Relaxed surfaces of YCuAu2 (Pmmn)

Miller indices refer to the conventional cell with roughly a = 5.8 Å, b = 4.8 Å, c = 5.0 Å. A slab's termination, or an adsorbate's site, needn't be the most stable one. Unless it was free, the lattice is the bulk crystal's, which may come from another functional.

A (201) slab (16 Au, 8 Cu and 8 Y atoms), relaxed in r2SCAN+rVV10:
32
Lattice="4.7888 0 0 0 11.7662 0 0 0 24.2257" pbc="T T F"
Au 3.592 9.364 7.673
Cu 3.592 0.393 7.786
Au 3.592 3.402 7.904
Y 3.592 6.44 7.91
Au 1.197 10.866 7.982
Y 1.197 1.885 8.646
Au 1.197 4.944 8.604
Cu 1.197 8.328 8.843
Y 3.592 10.733 10.188
Cu 3.592 4.659 10.312
Au 3.592 1.852 10.44
Au 3.592 7.763 10.408
Au 1.197 3.368 11.231
Y 1.197 6.285 11.178
Cu 1.197 0.564 11.437
Au 1.197 9.408 11.352
Cu 3.592 9.138 12.788
Au 3.592 0.294 12.873
Y 3.592 3.416 13.048
Au 3.592 6.333 12.995
Au 1.197 1.938 13.818
Au 1.197 7.849 13.786
Cu 1.197 5.042 13.914
Y 1.197 10.734 14.038
Cu 3.592 1.374 15.383
Au 3.592 4.758 15.622
Y 3.592 7.816 15.579
Au 3.592 10.602 16.244
Y 1.197 3.261 16.316
Au 1.197 6.299 16.321
Cu 1.197 9.308 16.44
Au 1.197 0.337 16.552

A (010) slab (12 Au, 6 Cu and 6 Y atoms), relaxed in r2SCAN+rVV10:
24
Lattice="5.0258 0 0 0 6.1162 0 0 0 27.272" pbc="T T F"
Au 3.395 0.145 7.452
Au 3.395 2.913 7.452
Y 0.898 4.587 7.581
Cu 0.847 1.529 7.892
Cu 3.192 4.587 9.569
Y 3.101 1.529 10.007
Au 0.624 3.12 10.057
Au 0.624 6.054 10.057
Y 1.689 4.587 12.372
Au 4.111 0.071 12.455
Au 4.111 2.988 12.455
Cu 1.475 1.529 12.551
Cu 3.551 4.587 14.721
Au 0.915 3.129 14.817
Au 0.915 6.046 14.817
Y 3.337 1.529 14.9
Au 4.402 0.062 17.215
Au 4.402 2.996 17.215
Y 1.925 4.587 17.265
Cu 1.834 1.529 17.703
Cu 4.179 4.587 19.38
Y 4.128 1.529 19.691
Au 1.631 3.203 19.82
Au 1.631 5.971 19.82

A (211) slab (20 Au, 10 Cu and 10 Y atoms), relaxed in r2SCAN+rVV10:
40
Lattice="6.942 0 0 -0.3352 9.2459 0 0 0 24.9028" pbc="T T F"
Au 6.298 0.61 7.284
Y 1.134 7.835 7.663
Au 2.825 5.309 7.833
Au 3.591 0.601 8.002
Cu 5.063 2.958 8.043
Au -0.144 5.131 7.989
Cu 5.045 7.374 8.017
Y 1.528 2.612 8.07
Au 3.074 7.623 9.861
Y 4.768 5.327 10.01
Y 5.719 0.279 10.128
Cu 1.794 0.464 10.242
Au 6.605 3.038 10.216
Au 3.6 2.579 10.267
Cu 1.736 4.861 10.255
Au 0.166 7.207 10.306
Au 3.592 0.343 12.268
Au 6.731 5.071 12.266
Cu 5.09 7.313 12.301
Y 1.543 2.663 12.351
Cu 5.491 2.225 12.602
Au 3.85 4.466 12.637
Y 2.095 6.874 12.551
Au 0.047 9.195 12.634
Au 3.472 2.331 14.597
Cu 1.903 4.677 14.647
Au 0.039 6.958 14.635
Au 3.976 6.5 14.687
Cu 1.844 9.074 14.661
Y 5.197 0.013 14.775
Y 5.813 4.211 14.893
Au 0.565 1.915 15.042
Y 2.11 6.925 16.832
Cu 5.536 2.164 16.886
Au 3.783 4.406 16.913
Cu 5.518 6.58 16.86
Au 0.048 8.937 16.9
Au 0.813 4.229 17.07
Y 2.505 1.702 17.239
Au 4.283 8.927 17.619
